Relaxed structures: R-3m Bi2Te3(0001) on P4/nmm BiOF(001)

5 cells of Bi2Te3(0001) on 6 of BiOF(001), with [10-10] along [100]; the film is strained by +1.8% and −2.0% in the plane and +0.2% along its normal. The learned potential PET-MAD placed the film on the substrate, for up to three pairs of terminations. DFT then relaxed up to 6 Å on each side of the interface, with the rest of the substrate held and the rest of the film rigid, and the same atoms of each slab alone.

The interface (66 Bi, 36 F, 36 O and 45 Te atoms), relaxed in r2SCAN+rVV10:
183
Lattice="-7.4578 0 0 -3.7289 -11.1867 0 0 0 61.44" pbc="T T F"
F -9.186 -11.014 6.694
F -5.457 -11.014 6.694
F -9.186 -7.285 6.694
F -5.457 -7.285 6.694
F -5.457 -3.556 6.694
F -1.728 -3.556 6.694
Bi -7.56 -9.441 7.518
Bi -3.831 -9.441 7.518
Bi -7.56 -5.712 7.518
Bi -3.831 -5.712 7.518
Bi -7.56 -1.983 7.518
Bi -3.831 -1.983 7.518
O -9.342 -9.34 8.826
O -5.614 -9.34 8.826
O -7.473 -7.48 8.825
O -3.744 -7.48 8.825
O -5.614 -5.611 8.826
O -1.885 -5.611 8.826
O -7.473 -3.751 8.825
O -3.744 -3.751 8.825
O -5.614 -1.882 8.826
O -1.885 -1.882 8.826
O -3.744 -0.022 8.825
O -0.016 -0.022 8.825
Bi -9.367 -7.518 10.114
Bi -5.639 -7.518 10.114
Bi -5.639 -3.789 10.114
Bi -1.91 -3.789 10.114
Bi -5.639 -0.06 10.114
Bi -1.91 -0.06 10.114
F -7.409 -9.249 10.987
F -3.68 -9.249 10.987
F -7.409 -5.52 10.987
F -3.68 -5.52 10.987
F -7.409 -1.791 10.987
F -3.68 -1.791 10.987
F -9.322 -7.458 12.868
F -5.593 -7.458 12.868
F -5.593 -3.729 12.868
F -1.864 -3.729 12.868
F -5.593 0 12.868
F -1.864 0 12.868
Bi -7.458 -9.322 13.717
Bi -3.729 -9.322 13.717
Bi -7.458 -5.593 13.717
Bi -3.729 -5.593 13.717
Bi -7.458 -1.864 13.717
Bi -3.729 -1.864 13.717
O -9.322 -9.322 15.015
O -5.593 -9.322 15.015
O -7.458 -7.458 15.015
O -3.729 -7.458 15.015
O -5.593 -5.593 15.015
O -1.864 -5.593 15.015
O -7.458 -3.729 15.015
O -3.729 -3.729 15.015
O -5.593 -1.864 15.015
O -1.864 -1.864 15.015
O -3.729 0 15.015
O 0 0 15.015
Bi -9.322 -7.458 16.312
Bi -5.593 -7.458 16.312
Bi -5.593 -3.729 16.312
Bi -1.864 -3.729 16.312
Bi -5.593 0 16.312
Bi -1.864 0 16.312
F -7.458 -9.322 17.162
F -3.729 -9.322 17.162
F -7.458 -5.593 17.162
F -3.729 -5.593 17.162
F -7.458 -1.864 17.162
F -3.729 -1.864 17.162
F -9.47 -7.469 19.058
F -5.397 -7.451 19.052
F -5.746 -3.728 19.058
F -1.668 -3.743 19.055
F -5.449 -0.004 19.061
F -2.057 -0.007 19.055
Bi -7.462 -9.4 19.917
Bi -3.72 -9.255 19.922
Bi -3.724 -5.67 19.919
Bi -7.453 -5.527 19.917
Bi -7.45 -1.941 19.921
Bi -3.732 -1.798 19.917
O -5.593 -9.33 21.182
O -7.461 -7.467 21.177
O -3.705 -7.461 21.238
O -9.311 -5.591 21.218
O -5.584 -5.604 21.215
O -7.437 -3.736 21.236
O -3.73 -3.731 21.178
O -5.591 -1.872 21.249
O -1.863 -1.867 21.184
O -7.441 -0.005 21.179
O -3.755 -0.006 21.235
O -9.319 -9.324 21.251
Bi -5.687 -7.501 22.518
Bi -9.24 -7.426 22.495
Bi -5.51 -3.772 22.497
Bi -1.957 -3.695 22.516
Bi -5.673 -0.007 22.496
Bi -1.77 -0.002 22.522
F -3.829 -9.596 23.332
F -7.329 -9.07 23.337
F -7.419 -5.887 23.332
F -3.701 -5.306 23.333
F -3.61 -2.129 23.335
F -7.551 -1.599 23.333
Te -9.213 -8.991 26.123
Te -5.463 -6.748 26.142
Te -1.738 -4.518 26.142
Te -5.487 -2.27 26.129
Te -1.756 -0.038 26.162
Bi -4.255 -8.976 27.833
Bi -7.987 -6.766 27.832
Bi -4.26 -4.492 27.833
Bi -7.988 -2.286 27.835
Bi -4.27 -0.034 27.851
Te -6.815 -8.987 29.883
Te -3.076 -6.743 29.88
Te -6.806 -4.517 29.879
Te -3.088 -2.272 29.884
Te -6.814 -0.037 29.895
Bi -9.357 -8.982 31.923
Bi -5.628 -6.745 31.923
Bi -1.899 -4.507 31.923
Bi -5.628 -2.27 31.923
Bi -1.899 -0.033 31.923
Te -4.41 -8.985 33.645
Te -8.138 -6.748 33.645
Te -4.41 -4.511 33.645
Te -8.138 -2.273 33.645
Te -4.41 -0.036 33.645
Te -6.811 -8.979 36.667
Te -3.082 -6.742 36.667
Te -6.811 -4.505 36.667
Te -3.082 -2.267 36.667
Te -6.811 -0.03 36.667
Bi -9.322 -8.978 38.386
Bi -5.593 -6.74 38.386
Bi -1.864 -4.503 38.386
Bi -5.593 -2.266 38.386
Bi -1.864 -0.028 38.386
Te -4.367 -8.982 40.427
Te -8.096 -6.745 40.427
Te -4.367 -4.507 40.427
Te -8.096 -2.27 40.427
Te -4.367 -0.033 40.427
Bi -6.871 -8.982 42.468
Bi -3.142 -6.745 42.468
Bi -6.871 -4.507 42.468
Bi -3.142 -2.27 42.468
Bi -6.871 -0.033 42.468
Te -9.381 -8.985 44.19
Te -5.652 -6.748 44.19
Te -1.924 -4.511 44.19
Te -5.652 -2.273 44.19
Te -1.924 -0.036 44.19
Te -4.325 -8.979 47.212
Te -8.054 -6.742 47.212
Te -4.325 -4.505 47.212
Te -8.054 -2.267 47.212
Te -4.325 -0.03 47.212
Bi -6.836 -8.978 48.931
Bi -3.107 -6.74 48.931
Bi -6.836 -4.503 48.931
Bi -3.107 -2.266 48.931
Bi -6.836 -0.028 48.931
Te -9.364 -8.978 50.967
Te -5.635 -6.741 50.967
Te -1.907 -4.504 50.967
Te -5.635 -2.266 50.967
Te -1.907 -0.029 50.967
Bi -4.433 -8.977 53.036
Bi -8.162 -6.74 53.036
Bi -4.433 -4.503 53.036
Bi -8.162 -2.265 53.036
Bi -4.433 -0.028 53.036
Te -6.956 -8.979 54.745
Te -3.227 -6.742 54.745
Te -6.956 -4.505 54.745
Te -3.227 -2.267 54.745
Te -6.956 -0.03 54.745

The strained slab of R-3m Bi2Te3(0001) alone (30 Bi and 45 Te atoms), relaxed in r2SCAN+rVV10:
75
Lattice="-7.4578 0 0 -3.7289 -11.1867 0 0 0 43.2" pbc="T T F"
Te -9.216 -8.985 7.286
Te -5.487 -6.747 7.286
Te -1.758 -4.51 7.286
Te -5.489 -2.272 7.286
Te -1.759 -0.035 7.286
Bi -4.28 -8.986 8.993
Bi -8.009 -6.748 8.993
Bi -4.281 -4.509 8.993
Bi -8.01 -2.273 8.994
Bi -4.281 -0.036 8.994
Te -6.806 -8.985 11.058
Te -3.078 -6.747 11.057
Te -6.807 -4.511 11.059
Te -3.077 -2.273 11.059
Te -6.807 -0.036 11.059
Bi -9.345 -8.985 13.092
Bi -5.616 -6.748 13.092
Bi -1.887 -4.51 13.092
Bi -5.616 -2.273 13.092
Bi -1.887 -0.036 13.092
Te -4.397 -8.989 14.814
Te -8.126 -6.751 14.814
Te -4.397 -4.514 14.814
Te -8.126 -2.276 14.814
Te -4.397 -0.039 14.814
Te -6.798 -8.982 17.837
Te -3.07 -6.745 17.837
Te -6.798 -4.508 17.837
Te -3.07 -2.27 17.837
Te -6.798 -0.033 17.837
Bi -9.309 -8.981 19.556
Bi -5.581 -6.744 19.556
Bi -1.852 -4.506 19.556
Bi -5.581 -2.269 19.556
Bi -1.852 -0.032 19.556
Te -4.354 -8.985 21.596
Te -8.083 -6.748 21.596
Te -4.354 -4.511 21.596
Te -8.083 -2.273 21.596
Te -4.355 -0.036 21.596
Bi -6.859 -8.985 23.637
Bi -3.13 -6.748 23.637
Bi -6.859 -4.51 23.637
Bi -3.13 -2.273 23.637
Bi -6.859 -0.036 23.637
Te -9.369 -8.989 25.359
Te -5.64 -6.751 25.359
Te -1.911 -4.514 25.359
Te -5.64 -2.276 25.359
Te -1.911 -0.039 25.359
Te -4.312 -8.982 28.382
Te -8.041 -6.745 28.382
Te -4.313 -4.508 28.382
Te -8.041 -2.27 28.382
Te -4.313 -0.033 28.382
Bi -6.824 -8.981 30.101
Bi -3.095 -6.744 30.101
Bi -6.824 -4.506 30.101
Bi -3.095 -2.269 30.101
Bi -6.824 -0.032 30.101
Te -9.352 -8.982 32.136
Te -5.623 -6.744 32.136
Te -1.894 -4.507 32.136
Te -5.623 -2.269 32.136
Te -1.894 -0.032 32.136
Bi -4.421 -8.98 34.205
Bi -8.15 -6.743 34.205
Bi -4.421 -4.506 34.205
Bi -8.15 -2.268 34.205
Bi -4.421 -0.031 34.205
Te -6.944 -8.982 35.914
Te -3.215 -6.745 35.914
Te -6.944 -4.508 35.914
Te -3.215 -2.271 35.914
Te -6.944 -0.033 35.914
